Trigonal KNa2Au3P2 from first principles

The starting structure is a guess, made by putting other elements into another crystal's structure, and relaxing or resizing it with learned potentials.

VASP relaxed the cell in PBEsol, with PBE PAW potentials (Na_pv, P, K_sv, Au), a 520 eV cutoff, Gaussian smearing of 0.02 eV. That geometry also served for the hybrid HSE06 (Quantum ESPRESSO). A copy was also relaxed with the machine-learned potential SevenNet-0+D3(BJ) and r2SCAN (GPAW).

Computing times, on virtual CPUs of a shared Intel Xeon server
Method | k-points | One run
PBEsol (VASP) | 5×5×5 | not given
r2SCAN (GPAW) | 5×5×5 | 4 min on 4 CPUs
OFR2 (VASP) | 5×5×5 | not given
SCAN0 (VASP) | 3×3×3 | not given
HSE06 (Quantum ESPRESSO) | 3×3×3 | not given
SevenNet-0+D3(BJ) | n/a | under 1 s on 1 CPU
One run is the wall time to compute the 8-atom cell from scratch, at fixed geometry with those k-points, plus any analysis of its bands, orbitals and charges, which differs between methods.

The HSE06 k-mesh misses a band edge, which was reached by a step of 0.20 eV along the PBEsol bands. The formation energy's elemental references include orthorhombic P.

{"space_group": "R-3m (No. 166, hexagonal axes)", "abc_angstrom": [5.8, 5.8, 18.729], "angles": [90, 90, 120], "sites": [["Na", "6c", 0, 0, 0.4131], ["P", "6c", 0, 0, 0.2589], ["K", "3a", 0, 0, 0], ["Au", "9d", 0, 0.5, 0.5]]}

Property | PBEsol | HSE06 | SevenNet-0+D3(BJ) | r2SCAN
Band gap (eV) | 0.21 | 0.71 | n/a | 0.61
Formation energy (eV/atom) | −0.419 | n/a | −0.419 | −0.509
Volume per atom (Å³) | 22.73 | n/a | 22.41 | 23.49
Bulk modulus (GPa) | 36 | n/a | 36 | 34
Harmonic-mean electron mass (m_e) | n/a | n/a | n/a | 0.249
Harmonic-mean hole mass (m_e) | n/a | n/a | n/a | 0.26
Shear modulus (GPa) | 14 | n/a | 11 | 12

SCAN0 typically makes a semiconductor's gap 0.7 eV too wide. The hybrid SCAN0 in the program VASP disagrees on the band gap, giving 1.53 eV.

At 0 K, PBEsol finds no imaginary vibration at the zone centre.